Relaxed structures: I41/amd BaCu2O2(112) on I4/mmm Ca4P2O(101)

2 cells of BaCu2O2(112) on 3 of Ca4P2O(101), with [1-31] along [1-3-1]; the film is strained by +4.6% and −2.7% in the plane and −1.4% along its normal. The learned potential PET-MAD placed the film on the substrate, for up to three pairs of terminations. DFT then relaxed up to 6 Å on each side of the interface, with the rest of the substrate held and the rest of the film rigid, and the same atoms of each slab alone.

The interface (24 Ba, 60 Ca, 48 Cu, 63 O and 30 P atoms), relaxed in r2SCAN+rVV10:
225
Lattice="-6.7244 -7.8317 0 6.7244 -7.8317 0 0 0 53.76" pbc="T T F"
Ca -2.247 -9.398 6.947
Ca 2.236 -9.398 6.947
Ca -0.006 -1.566 6.947
O -4.489 -8.831 7.047
O -0.006 -8.831 7.047
O 4.477 -8.831 7.047
Ca -4.49 -6.866 8.165
Ca -0.007 -6.866 8.165
Ca 4.476 -6.866 8.165
P -2.242 -11.869 8.65
P 2.241 -11.869 8.65
P -0.001 -4.037 8.65
Ca -4.484 -10.081 9.001
Ca -0.001 -10.081 9.001
Ca 4.482 -10.081 9.001
P -2.247 -7.919 9.711
P 2.236 -7.919 9.711
P -0.005 -0.087 9.711
Ca 0.001 -12.978 10.578
Ca -2.241 -5.147 10.578
Ca 2.242 -5.147 10.578
Ca -2.241 -10.484 11.254
O 0 -10.476 11.253
Ca 2.241 -10.484 11.254
Ca 0 -2.652 11.254
O -2.241 -2.644 11.253
O 2.241 -2.644 11.253
Ca -4.483 -8.04 11.985
Ca 0 -8.04 11.985
Ca 4.483 -8.04 11.985
P -4.483 -5.297 12.804
P 0 -5.297 12.804
P 4.483 -5.297 12.804
Ca 0 -11.173 13.388
Ca -2.241 -3.341 13.388
Ca 2.241 -3.341 13.388
P -2.241 -9.217 13.972
P 2.242 -9.217 13.972
P 0 -1.385 13.972
Ca 0 -14.306 14.791
Ca -2.241 -6.474 14.791
Ca 2.242 -6.474 14.791
Ca -2.241 -11.814 15.536
O 0 -11.814 15.536
Ca 2.242 -11.814 15.536
O -2.241 -3.983 15.536
Ca 0 -3.983 15.536
O 2.241 -3.983 15.536
Ca -4.483 -9.323 16.28
Ca 0 -9.323 16.28
Ca 4.483 -9.323 16.28
P -4.483 -6.58 17.099
P 0 -6.58 17.099
P 4.483 -6.58 17.099
Ca 0 -12.456 17.683
Ca -2.241 -4.624 17.683
Ca 2.241 -4.624 17.683
P -2.241 -10.5 18.268
P 2.242 -10.5 18.268
P 0 -2.668 18.268
Ca 0 -15.589 19.087
Ca -2.241 -7.757 19.087
Ca 2.242 -7.757 19.087
O 0 -13.097 19.831
Ca -4.483 -5.266 19.831
O -2.241 -5.266 19.831
Ca 0 -5.266 19.831
O 2.241 -5.266 19.831
Ca 4.483 -5.266 19.831
Ca 0 -10.606 20.575
Ca -2.241 -2.774 20.575
Ca 2.241 -2.774 20.575
P -4.483 -7.863 21.395
P 0 -7.863 21.395
P 4.483 -7.863 21.395
Ca 0 -13.739 21.979
Ca -2.241 -5.907 21.979
Ca 2.242 -5.907 21.979
P 2.257 -11.765 22.532
P -0.026 -3.935 22.489
P -2.251 -11.793 22.553
Ca 2.302 -8.973 23.349
Ca -0.034 -1.143 23.335
Ca -2.275 -9.067 23.357
Ca -4.448 -6.583 24.067
Ca -0.034 -6.589 24.063
O 0.052 -14.241 24.222
O -2.242 -6.495 24.185
O 2.207 -6.461 24.201
Ca 4.499 -6.453 24.299
Ca 1.978 -4.036 24.648
Ca 0.231 -11.897 24.786
Ca -2.229 -4.111 24.776
P 4.491 -9.148 25.31
P -4.475 -9.152 25.43
P -0.098 -9.169 25.508
Ca -2.197 -7.104 26.429
Ca 0.473 -14.859 26.508
Ca 1.888 -6.983 26.456
P -0.085 -4.983 26.677
P 2.373 -12.888 26.906
Ca -2.492 -10.397 27.023
Cu 4.585 -7.714 27.034
P 4.512 -5.447 27.124
Ca -0.208 -2.151 27.282
Ca 2.766 -10.12 27.453
Cu -0.133 -8.813 27.783
O 1.673 -8.253 28.334
O -2.032 -8.596 28.393
O -6.077 -8.131 28.391
O 4.537 -9.216 28.516
Ba -0.053 -12.766 29.608
Ba -3.783 -7.109 29.629
Cu -1.56 -9.697 29.8
Ba 3.541 -7.018 29.816
Ba -0.079 -5.331 29.878
Cu 1.172 -8.951 29.956
Cu -1.766 -2.349 29.954
Cu 0.735 -1.197 29.95
O -1.498 -10.949 31.134
Cu -3.067 -11.896 31.29
O 1.921 -12.879 31.368
O -1.597 -6.983 31.449
O 5.457 -6.86 31.412
O 2.084 -5.025 31.355
Cu -3.158 -4.248 31.41
O -1.513 -3.45 31.362
O -5.096 -9.03 31.578
O 1.516 -8.923 31.754
Cu 0.009 -7.847 31.798
Cu -6.422 -7.725 31.899
Cu -1.251 -13.737 32.929
Ba 0.451 -10.961 32.945
Ba -2.912 -8.972 32.932
Cu -4.582 -6.049 32.899
Cu 2.25 -6.017 32.902
Cu -1.379 -5.938 32.944
Ba 0.523 -3.121 32.931
Ba 3.831 -9.02 32.96
O -0.992 -12.807 34.453
Cu -2.573 -11.859 34.504
O 2.568 -10.918 34.547
O -0.793 -8.899 34.541
Cu -5.934 -7.955 34.496
Cu 0.79 -7.955 34.496
O -4.355 -7.004 34.453
O 2.369 -7.004 34.453
O -0.992 -4.975 34.453
Cu -2.573 -4.028 34.504
O 2.568 -3.086 34.547
O -0.793 -1.067 34.541
Ba 1.15 -12.868 36.044
Cu -3.895 -9.903 36.047
Cu -0.529 -9.91 36.044
Cu 2.829 -9.903 36.047
Ba -2.208 -6.948 36.044
Ba 4.517 -6.948 36.044
Ba 1.15 -5.037 36.044
Cu -0.529 -2.078 36.044
O -0.266 -10.92 37.548
O -3.627 -8.891 37.549
O 3.097 -8.891 37.549
O -0.266 -3.088 37.548
O -0.068 -14.833 37.643
Cu -1.846 -11.871 37.592
Cu -5.209 -7.944 37.6
Cu 1.516 -7.944 37.6
O -0.068 -7.002 37.643
O -3.428 -4.983 37.637
O 3.296 -4.983 37.637
Cu -1.846 -4.039 37.592
Cu 0.193 -13.819 39.143
Ba 1.881 -10.864 39.14
Ba -1.485 -8.952 39.14
Ba 5.239 -8.952 39.14
Cu -3.165 -5.994 39.14
Cu 0.193 -5.987 39.143
Cu 3.559 -5.994 39.14
Ba 1.881 -3.033 39.14
O 0.461 -12.807 40.645
O -2.902 -7.004 40.644
O 3.822 -7.004 40.644
O 0.461 -4.975 40.645
Cu -1.12 -11.859 40.695
O -2.704 -10.918 40.739
O 4.021 -10.918 40.739
O 0.66 -8.899 40.733
Cu -4.481 -7.955 40.688
Cu 2.243 -7.955 40.688
Cu -1.12 -4.028 40.695
O 0.66 -1.067 40.733
Cu 0.952 -9.887 42.225
Cu 0.952 -2.055 42.225
Cu -2.416 -9.999 42.306
Cu 4.309 -9.999 42.306
Ba -0.824 -7.01 42.26
Ba 5.901 -7.01 42.26
Ba -4.184 -5.045 42.293
Ba 2.541 -5.045 42.293
Cu -0.586 -11.684 43.331
Cu -0.586 -3.852 43.331
O 1.109 -10.919 43.701
O 1.109 -3.087 43.701
O -2.011 -12.885 43.76
O -2.201 -8.996 43.831
O 4.524 -8.996 43.831
Cu -3.823 -8.156 43.773
Cu 2.901 -8.156 43.773
O -5.38 -7.201 43.757
O 1.344 -7.201 43.757
O -2.011 -5.053 43.76
Cu -0.764 -13.271 45.112
Cu -0.764 -5.439 45.112
Cu -5.224 -6.266 45.313
Cu 1.5 -6.266 45.313
Ba -0.135 -9.145 45.359
Ba -0.135 -1.314 45.359
Ba -3.296 -11.359 45.672
Ba 3.428 -11.359 45.672
O 1.829 -13.049 46.721
O -1.087 -11.001 46.656
O 1.829 -5.217 46.721
O -1.087 -3.169 46.656
Cu 0.289 -12.126 46.817
Cu 0.289 -4.295 46.817

The strained slab of I41/amd BaCu2O2(112) alone (24 Ba, 48 Cu and 48 O atoms), relaxed in r2SCAN+rVV10:
120
Lattice="-6.7244 -7.8317 0 6.7244 -7.8317 0 0 0 32" pbc="T T F"
Cu -0.008 -15.379 6.822
Cu -0.208 -8.019 6.838
O 1.082 -13.979 6.893
O -1.896 -8.61 6.91
O 5.257 -8.635 6.856
O 1.466 -7.219 7.026
Ba 3.961 -6.598 7.701
Ba 0.86 -11.786 7.821
Cu -1.674 -9.893 8.136
Ba -3.6 -7.116 8.06
Cu -1.478 -2.094 8.081
Cu 1.619 -8.382 8.406
Ba 0.128 -5.311 8.369
Cu 0.701 -1.386 8.373
O -1.333 -11.187 9.373
O -1.37 -3.277 9.454
Cu -2.958 -11.922 9.749
Cu -2.947 -4.127 9.719
O 2.135 -12.729 9.819
O -4.992 -8.706 9.813
O 5.135 -7.074 9.929
O -1.43 -6.99 9.869
O 2.091 -4.823 9.858
O 1.507 -9.255 9.963
Cu -6.548 -7.635 10.089
Cu 0.092 -8.01 10.196
Ba 3.751 -8.932 11.234
Cu -1.382 -13.765 11.314
Ba -2.892 -8.945 11.3
Cu -4.458 -5.967 11.302
Cu -1.276 -5.936 11.327
Cu 2.258 -5.94 11.307
Ba 0.481 -2.96 11.318
Ba 0.421 -11.036 11.386
O -0.999 -12.791 12.819
O -4.363 -6.988 12.819
O 2.362 -6.988 12.819
O -0.999 -4.959 12.819
Cu -2.581 -11.843 12.87
O 2.56 -10.901 12.913
O -0.8 -8.883 12.907
Cu -5.942 -7.939 12.862
Cu 0.782 -7.939 12.862
Cu -2.581 -4.012 12.87
O 2.56 -3.07 12.913
O -0.8 -1.051 12.907
Ba 1.143 -12.852 14.411
Cu -3.903 -9.887 14.413
Cu -0.537 -9.894 14.41
Cu 2.821 -9.887 14.413
Ba -2.215 -6.932 14.41
Ba 4.509 -6.932 14.41
Ba 1.143 -5.02 14.411
Cu -0.537 -2.062 14.41
O -0.274 -10.904 15.914
O -3.635 -8.875 15.915
O 3.089 -8.875 15.915
O -0.274 -3.072 15.914
O -0.076 -14.817 16.009
Cu -1.853 -11.854 15.958
Cu -5.216 -7.928 15.966
Cu 1.508 -7.927 15.966
O -0.076 -6.986 16.009
O -3.436 -4.967 16.003
O 3.288 -4.967 16.003
Cu -1.853 -4.023 15.958
Cu 0.186 -13.803 17.509
Ba 1.873 -10.848 17.506
Ba -1.493 -8.936 17.506
Ba 5.231 -8.936 17.506
Cu -3.173 -5.978 17.506
Cu 0.186 -5.971 17.509
Cu 3.552 -5.978 17.506
Ba 1.873 -3.016 17.506
O 0.454 -12.791 19.011
O -2.91 -6.988 19.01
O 3.814 -6.988 19.01
O 0.454 -4.959 19.011
Cu -1.128 -11.843 19.061
O -2.711 -10.901 19.105
O 4.013 -10.901 19.105
O 0.653 -8.883 19.099
Cu -4.489 -7.939 19.054
Cu 2.235 -7.939 19.054
Cu -1.128 -4.012 19.061
O 0.653 -1.051 19.099
Cu 0.944 -9.871 20.591
Ba -0.832 -6.994 20.626
Ba 5.893 -6.994 20.626
Cu 0.944 -2.039 20.591
Cu -2.423 -9.983 20.672
Cu 4.301 -9.983 20.672
Ba -4.191 -5.029 20.659
Ba 2.533 -5.029 20.659
Cu -0.594 -11.668 21.697
Cu -0.594 -3.836 21.697
O -2.019 -12.869 22.126
O 1.101 -10.903 22.067
Cu -3.831 -8.14 22.139
Cu 2.893 -8.14 22.139
O -5.388 -7.185 22.123
O 1.337 -7.185 22.123
O -2.019 -5.037 22.126
O 1.101 -3.071 22.067
O -2.208 -8.98 22.197
O 4.516 -8.98 22.197
Cu -0.772 -13.255 23.478
Cu -0.772 -5.423 23.478
Ba -0.143 -9.129 23.725
Cu -5.232 -6.25 23.679
Cu 1.492 -6.25 23.679
Ba -0.143 -1.297 23.725
Ba -3.304 -11.342 24.038
Ba 3.421 -11.342 24.038
O -1.095 -10.985 25.023
O -1.095 -3.153 25.023
O 1.821 -13.033 25.087
O 1.821 -5.201 25.087
Cu 0.281 -12.11 25.183
Cu 0.281 -4.279 25.183

The interface (24 Ba, 60 Ca, 48 Cu, 63 O and 30 P atoms), relaxed in r2SCAN+rVV10:
225
Lattice="-6.7244 -7.8317 0 6.7244 -7.8317 0 0 0 53.76" pbc="T T F"
Ca -4.494 -6.786 7.101
Ca -0.011 -6.786 7.101
Ca 4.471 -6.786 7.101
P -2.24 -12.042 7.646
P 2.242 -12.042 7.646
P 0.001 -4.21 7.646
Ca -4.482 -10.269 7.689
Ca 0.001 -10.269 7.689
Ca 4.484 -10.269 7.689
P -2.253 -8.018 8.405
P 2.23 -8.018 8.405
P -0.011 -0.186 8.405
Ca -0.002 -13.083 9.482
Ca -2.243 -5.252 9.482
Ca 2.24 -5.252 9.482
Ca -2.241 -10.553 10.035
Ca 2.242 -10.553 10.035
O 0 -10.5 10.011
O -2.242 -2.668 10.011
Ca 0 -2.721 10.035
O 2.241 -2.668 10.011
Ca -4.481 -8.144 10.761
Ca 0.002 -8.144 10.761
Ca 4.484 -8.144 10.761
P -4.484 -5.361 11.669
P -0.001 -5.361 11.669
P 4.481 -5.361 11.669
Ca 0 -11.173 12.183
Ca -2.241 -3.341 12.183
Ca 2.241 -3.341 12.183
P -2.241 -9.217 12.767
P 2.242 -9.217 12.767
P 0 -1.385 12.767
Ca 0 -14.306 13.587
Ca -2.241 -6.474 13.587
Ca 2.242 -6.474 13.587
Ca -2.241 -11.814 14.331
O 0 -11.814 14.331
Ca 2.242 -11.814 14.331
O -2.241 -3.983 14.331
Ca 0 -3.983 14.331
O 2.241 -3.983 14.331
Ca -4.483 -9.323 15.075
Ca 0 -9.323 15.075
Ca 4.483 -9.323 15.075
P -4.483 -6.58 15.894
P 0 -6.58 15.894
P 4.483 -6.58 15.894
Ca 0 -12.456 16.478
Ca -2.241 -4.624 16.478
Ca 2.241 -4.624 16.478
P -2.241 -10.5 17.063
P 2.242 -10.5 17.063
P 0 -2.668 17.063
Ca 0 -15.589 17.882
Ca -2.241 -7.757 17.882
Ca 2.242 -7.757 17.882
O 0 -13.097 18.626
Ca -4.483 -5.266 18.626
O -2.241 -5.266 18.626
Ca 0 -5.266 18.626
O 2.241 -5.266 18.626
Ca 4.483 -5.266 18.626
Ca 0 -10.606 19.37
Ca -2.241 -2.774 19.37
Ca 2.241 -2.774 19.37
P -4.483 -7.863 20.19
P 0 -7.863 20.19
P 4.483 -7.863 20.19
Ca 0 -13.739 20.774
Ca -2.241 -5.907 20.774
Ca 2.242 -5.907 20.774
P -2.241 -11.783 21.358
P 2.242 -11.783 21.358
P 0 -3.952 21.358
Ca -2.174 -8.994 22.137
Ca 2.245 -9.062 22.221
Ca -0.061 -1.185 22.176
O 0.002 -14.399 22.932
Ca -4.471 -6.558 22.896
Ca -0.004 -6.493 22.939
Ca 4.482 -6.583 23.019
O -2.23 -6.431 23.001
O 2.227 -6.266 23.056
Ca 2.376 -3.941 23.286
Ca -0.005 -11.906 23.524
Ca -2.319 -4.067 23.758
P -4.35 -9.146 24.23
P 4.373 -9.12 24.334
P -0.012 -9.04 24.278
Ca 0.134 -15.131 25.149
Ca -2.248 -7.321 25.167
Ca 2.21 -6.911 25.288
P 2.111 -12.961 25.551
P -2.061 -13.147 25.76
Ca 1.939 -10.132 26.047
P -0.388 -5.213 26.077
Ca 0.98 -2.591 26.324
Ca -2.229 -10.356 26.37
Cu 0.009 -12.355 26.492
Cu -2.63 -4.986 26.886
O 2.29 -8.145 27.136
Ca 4.633 -8.055 27.102
O 0.279 -0.651 27.064
O -2.25 -8.275 27.233
Ca 0.014 -8.154 27.446
O -0.007 -10.464 27.525
Ca -4.387 -7.455 27.568
O -4.177 -10.621 27.998
Cu -0.524 -5.075 28.272
O -3.647 -5.49 28.516
Ba 2.594 -5.131 28.89
O 5.207 -7.992 29.197
Ba 1.65 -11.446 29.499
Ba 0.17 -2.085 29.483
Ba -2.124 -9.733 29.64
Cu -0.644 -14.383 29.915
Cu -3.107 -6.466 29.912
O 0.13 -4.826 30.033
Cu 3.822 -7.852 30.297
Cu -1.502 -4.45 30.817
O 0.213 -13.151 30.941
O -0.003 -9.648 31.181
O -2.908 -7.759 31.158
Cu -1.395 -12.36 31.321
O -3.075 -11.607 31.347
Cu 1.455 -8.603 31.39
O -3.099 -3.845 31.457
Cu -4.543 -8.425 31.551
O 2.752 -7.389 31.635
O 0.466 -1.114 31.726
Cu 0.253 -10.564 32.749
Ba 1.99 -5.33 32.745
Cu -2.86 -10.485 32.822
Cu 3.888 -10.504 32.827
Ba -4.654 -5.509 32.807
Ba -1.224 -7.482 32.917
Ba 5.344 -7.499 32.922
Cu 0.622 -2.387 32.988
O 0.643 -11.441 34.323
O -2.718 -9.413 34.324
O 4.007 -9.413 34.324
O 0.643 -3.609 34.323
Cu -0.936 -12.392 34.367
Cu -4.299 -8.465 34.375
Cu 2.426 -8.465 34.375
O -5.883 -7.523 34.418
O 0.842 -7.523 34.418
O -2.518 -5.504 34.412
O 4.206 -5.504 34.412
Cu -0.936 -4.56 34.367
Cu 1.103 -14.34 35.918
Ba 2.791 -11.385 35.915
Ba -0.576 -9.474 35.916
Cu -2.255 -6.515 35.915
Cu 1.103 -6.508 35.918
Cu 4.469 -6.515 35.915
Ba 2.791 -3.554 35.915
Ba -0.576 -1.642 35.916
O 1.371 -13.328 37.42
O -1.992 -7.525 37.419
O 4.732 -7.525 37.419
O 1.371 -5.497 37.42
Cu -0.21 -12.381 37.471
O -1.794 -11.439 37.514
O -5.154 -9.42 37.508
O 1.57 -9.42 37.508
Cu -3.571 -8.476 37.463
Cu 3.153 -8.476 37.463
Cu -0.21 -4.549 37.471
O -1.794 -3.607 37.514
Ba 0.155 -15.301 39.011
Cu -1.533 -10.424 39.014
Cu 1.834 -10.431 39.011
Ba 0.155 -7.47 39.011
Ba -3.211 -5.558 39.011
Ba 3.513 -5.558 39.011
Cu -1.533 -2.592 39.014
Cu 1.834 -2.6 39.011
O 2.096 -11.441 40.515
O -1.265 -9.413 40.516
O 2.096 -3.609 40.515
O -1.265 -1.581 40.516
O -1.066 -13.336 40.604
Cu 0.517 -12.392 40.559
Cu -2.846 -8.465 40.566
Cu 3.879 -8.465 40.566
O -4.43 -7.523 40.609
O 2.295 -7.523 40.609
O -1.066 -5.504 40.604
Cu 0.517 -4.56 40.559
Cu -0.774 -14.324 42.096
Ba -2.55 -11.447 42.131
Cu -0.774 -6.492 42.096
Ba -2.55 -3.615 42.131
Ba 0.815 -9.482 42.164
Cu -4.142 -6.604 42.177
Cu 2.583 -6.604 42.177
Ba 0.815 -1.651 42.164
Cu -2.312 -8.29 43.202
Cu 4.413 -8.29 43.202
Cu 1.175 -12.593 43.644
O -0.382 -11.638 43.628
O -3.737 -9.49 43.631
O 2.988 -9.49 43.631
O -0.617 -7.524 43.572
O 6.107 -7.524 43.572
Cu 1.175 -4.762 43.644
O -0.382 -3.807 43.628
O -3.927 -5.601 43.702
O 2.798 -5.601 43.702
Cu -2.49 -9.876 44.983
Cu 4.234 -9.876 44.983
Cu -0.226 -10.703 45.184
Ba -1.861 -5.751 45.23
Ba 4.863 -5.751 45.23
Cu -0.226 -2.872 45.184
Ba -5.022 -7.964 45.543
Ba 1.703 -7.964 45.543
O -2.813 -7.606 46.527
O 3.912 -7.606 46.527
O 0.103 -9.654 46.592
O 0.103 -1.822 46.592
Cu -1.437 -8.732 46.688
Cu 5.287 -8.732 46.688
